Relaxed structures: FeCr2Te4

In FeCr2Te4, one Te atom in 16 (5-fold site) was replaced by Sb or Bi. All runs used one cell of 28 atoms, in which the atoms and the lattice relaxed.

FeCr2Te4 (C2/m), spin-polarized, relaxed in r2SCAN (doubtful):
{"group": "C2/m", "cell": {"a": 13.835, "b": 4.09, "c": 6.975, "beta": 119.89}, "sites": [["Cr", "4i", 0.2481, 0.5, 0.7576], ["Fe", "2a", 0, 0, 0], ["Te", "4i", 0.1254, 0, 0.7912], ["Te", "4i", 0.1283, 0.5, 0.2944]]}

Sb substituting for Te (5-fold site) in FeCr2Te4 (C2/m), 1 in 16, spin-polarized, relaxed in PBEsol:
28
Lattice="-3.383 3.9244 5.7717 -3.383 -3.9244 5.7717 9.4428 0 5.7929" pbc="T T T"
Cr 2.34 0.007 1.558
Te -0.075 0.018 2.585
Te -1.73 -1.962 5.557
Te 4.74 0.002 5.576
Te -1.673 1.962 5.562
Fe 3.041 -1.962 5.791
Te 1.343 -0.011 5.993
Cr 5.384 -1.962 7.345
Cr -1.043 -0.007 7.329
Cr 5.348 1.962 7.356
Te 2.997 -1.962 8.414
Te -3.458 -0.018 8.357
Te 2.924 1.962 8.369
Te -0.268 -1.962 8.95
Te 6.133 0.007 8.965
Te -0.305 1.962 8.961
Cr -2.676 -1.962 9.991
Cr 3.732 0.038 10
Cr -2.719 1.962 9.988
Te 1.357 -0.002 11.348
Fe -0.348 -1.962 11.549
Fe 6.048 0.005 11.556
Fe 6.048 3.92 11.556
Sb 4.343 -1.962 11.783
Te -2.04 0.011 11.765
Te 4.377 1.962 11.787
Te 2.751 -0.007 14.737
Cr 0.349 -0.038 15.772

Sb substituting for Te (5-fold site) in FeCr2Te4 (C2/m), 1 in 16, spin-polarized, relaxed in r2SCAN (doubtful):
28
Lattice="-3.6046 4.0886 5.9737 -3.6046 -4.0886 5.9737 10.255 0 6.109" pbc="T T T"
Cr 2.541 0.005 1.608
Te 0.062 0.017 2.752
Te -1.697 -2.044 5.774
Te 5.277 0.009 5.84
Te -1.705 2.044 5.786
Fe 3.335 2.044 6.051
Te 1.406 -0.01 6.245
Cr 5.893 -2.044 7.64
Cr -1.064 -0.005 7.582
Cr 5.893 2.044 7.656
Te -3.542 -0.017 8.726
Te 3.437 -2.044 8.834
Te 3.371 2.044 8.775
Te -0.358 -2.044 9.273
Te 6.602 0.001 9.316
Te -0.36 2.044 9.263
Cr -2.846 -2.044 10.422
Cr -2.849 2.044 10.4
Cr 4.133 0.022 10.471
Te 1.673 -0.009 11.814
Fe -0.255 2.044 12.021
Fe 6.57 -4.042 12.063
Fe 6.57 -0.047 12.063
Te -2.199 0.01 12.219
Sb 4.737 -2.044 12.284
Te 4.745 2.044 12.287
Te 2.997 -0.001 15.289
Cr 0.529 -0.022 16.444

Bi substituting for Te (5-fold site) in FeCr2Te4 (C2/m), 1 in 16, spin-polarized, relaxed in PBEsol (doubtful):
28
Lattice="-3.402 3.9362 5.7606 -3.402 -3.9362 5.7606 9.5511 0 5.8148" pbc="T T T"
Cr 2.36 0.016 1.553
Te -0.058 0.027 2.582
Te -1.752 -1.968 5.542
Te -1.649 1.968 5.548
Te 4.839 0.004 5.6
Fe -3.362 0.035 5.748
Fe -3.362 3.901 5.748
Fe 3.081 -1.968 5.803
Te 1.329 -0.016 5.98
Cr -1.042 -0.016 7.314
Cr 5.511 -1.968 7.36
Cr 5.318 1.968 7.406
Te -3.459 -0.027 8.342
Te 2.889 1.968 8.363
Te 3.119 -1.968 8.459
Te -0.236 -1.968 8.93
Te -0.342 1.968 8.942
Te 6.214 0.025 8.981
Cr -2.658 -1.968 9.977
Cr 3.798 0.113 9.983
Cr -2.767 1.968 9.972
Cr 3.798 3.823 9.983
Te 1.437 -0.004 11.361
Fe -0.323 -1.968 11.537
Te -2.073 0.016 11.741
Bi 4.392 -1.968 11.832
Te 4.497 1.968 11.802
Te 2.812 -0.025 14.742

Bi substituting for Te (5-fold site) in FeCr2Te4 (C2/m), 1 in 16, spin-polarized, relaxed in r2SCAN (doubtful):
28
Lattice="-3.6186 4.0986 5.977 -3.6186 -4.0986 5.977 10.2783 0 6.1035" pbc="T T T"
Cr 2.558 0.008 1.603
Te 0.079 0.017 2.745
Te -1.709 -2.049 5.773
Te 5.283 0.012 5.845
Te -1.684 2.049 5.776
Fe 3.327 2.049 6.039
Fe 3.355 -2.049 6.056
Te 1.409 -0.016 6.239
Cr 5.898 -2.049 7.643
Cr -1.061 -0.008 7.58
Cr 5.826 2.049 7.684
Te -3.54 -0.017 8.722
Te 3.445 -2.049 8.849
Te 3.303 2.049 8.765
Te -0.353 -2.049 9.267
Te 6.596 0.006 9.314
Te -0.378 2.049 9.266
Cr -2.837 -2.049 10.419
Cr -2.868 2.049 10.401
Cr 4.123 0.055 10.452
Te 1.664 -0.012 11.822
Fe 6.635 0.014 12.05
Fe 6.635 4.085 12.05
Te -2.21 0.016 12.215
Te 4.741 2.049 12.286
Bi 4.757 -2.049 12.35
Te 2.978 -0.006 15.291
Cr 0.504 -0.055 16.429
